Relaxed structures: Ge/Al0.375Ga0.625As on GaAs(110)

Each layer is strained to the substrate's lattice, and an alloy is one quasirandom cell.

A superlattice of the two layers (Al12As32Ga20Ge64), relaxed in r2SCAN:
128
Lattice="7.9917 0 0 0 11.302 0 0 0 31.9996" pbc="T T T"
Ge 0 0.024 1.029
Ge 3.997 0.025 1.031
Ge 1.998 4.26 0.958
Ge 5.994 4.269 0.968
Ge 0.004 5.675 1.035
Ge 3.992 5.675 1.032
Ge 1.999 9.918 0.966
Ge 5.993 9.917 0.969
Ge 0.002 1.505 2.987
Ge 3.994 1.505 2.988
Ge 1.998 2.923 3
Ge 5.994 2.916 3
Ge 3.997 7.154 2.987
Ge 7.99 7.154 2.989
Ge 1.998 8.566 3.001
Ge 5.994 8.568 3.004
Ge 0.001 0.081 4.984
Ge 3.995 0.081 4.985
Ge 1.998 4.317 5.005
Ge 5.994 4.317 5.002
Ge 0 5.731 4.986
Ge 3.996 5.731 4.985
Ge 1.998 9.969 5.002
Ge 5.994 9.97 5.004
Ge 0 1.492 6.986
Ge 3.995 1.492 6.987
Ge 1.998 2.906 7.002
Ge 5.994 2.905 7.001
Ge 0 7.143 6.987
Ge 3.996 7.143 6.986
Ge 1.998 8.556 7
Ge 5.994 8.557 7.001
Ge 0 0.081 8.986
Ge 3.996 0.08 8.987
Ge 1.998 4.319 9
Ge 5.993 4.318 9
Ge 0 5.732 8.986
Ge 3.996 5.732 8.986
Ge 1.997 9.969 9
Ge 5.994 9.969 9
Ge 0 1.495 10.981
Ge 3.995 1.495 10.983
Ge 1.998 2.908 11.002
Ge 5.994 2.908 11.002
Ge 0 7.144 10.983
Ge 3.996 7.145 10.982
Ge 1.997 8.558 11.002
Ge 5.994 8.558 11.002
Ge 0 0.098 12.983
Ge 3.995 0.091 12.982
Ge 1.999 4.335 12.996
Ge 5.992 4.335 12.997
Ge 0 5.748 12.987
Ge 3.996 5.749 12.985
Ge 1.996 9.984 12.998
Ge 5.995 9.984 12.997
Ge 1.994 2.846 14.944
Ge 5.998 2.847 14.947
Ge 1.998 8.498 14.947
Ge 5.993 8.498 14.945
Ge -0.001 1.433 15.026
Ge 3.996 1.441 15.016
Ge 3.996 7.089 15.026
Ge 7.99 7.089 15.026
As 1.997 4.182 17.013
As 5.995 4.185 17.014
Al 0.001 5.611 16.991
Al 3.995 5.607 16.989
As 2.003 9.841 17.009
As 5.988 9.839 17.007
Ga 3.997 11.278 16.963
Al 7.99 11.258 16.994
As 0.003 1.328 19.016
As 3.993 1.325 19.009
Al 2 2.737 19
Ga 5.991 2.731 19
As -0.001 6.982 19.015
As 3.996 6.978 19.015
Ga 2.001 8.393 18.995
Ga 5.99 8.393 18.993
As 1.997 4.164 20.988
As 5.997 4.164 20.99
Al 0.003 5.58 21.009
Ga 3.999 5.577 21.012
As 1.999 9.815 20.989
As 5.994 9.813 20.989
Ga 3.999 11.224 21.005
Ga 7.99 11.224 21.011
As 0.003 1.338 23.005
As 3.993 1.337 23
Ga 5.992 2.746 22.987
Al 1.998 2.754 22.987
As 3.997 6.987 23.007
As 7.99 6.987 23.004
Ga 2 8.403 22.986
Ga 5.992 8.403 22.986
As 1.997 4.163 24.985
As 5.995 4.164 24.985
Al 0 5.577 25
Al 3.995 5.571 25
As 1.996 9.816 24.983
As 5.995 9.813 24.983
Ga 3.999 11.221 24.995
Al 7.989 11.226 24.998
As 0.002 1.335 26.997
As 3.993 1.334 26.994
Al 1.998 2.75 26.98
Ga 5.992 2.744 26.982
As 3.997 6.985 26.997
As 7.991 6.987 27
Ga 2 8.402 26.981
Ga 5.992 8.401 26.98
As 1.997 4.159 28.97
As 5.997 4.155 28.977
Al 0 5.569 28.995
Ga 4 5.567 28.996
As 1.998 9.804 28.977
As 5.994 9.799 28.978
Ga 4 11.209 28.987
Ga 7.988 11.21 28.99
As 4.001 1.363 30.97
As 7.987 1.364 30.97
Al 1.999 2.785 30.991
Ga 5.992 2.802 31.022
As -0.001 7.018 30.978
As 3.996 7.021 30.977
Ga 1.997 8.454 31.022
Ga 5.994 8.453 31.025
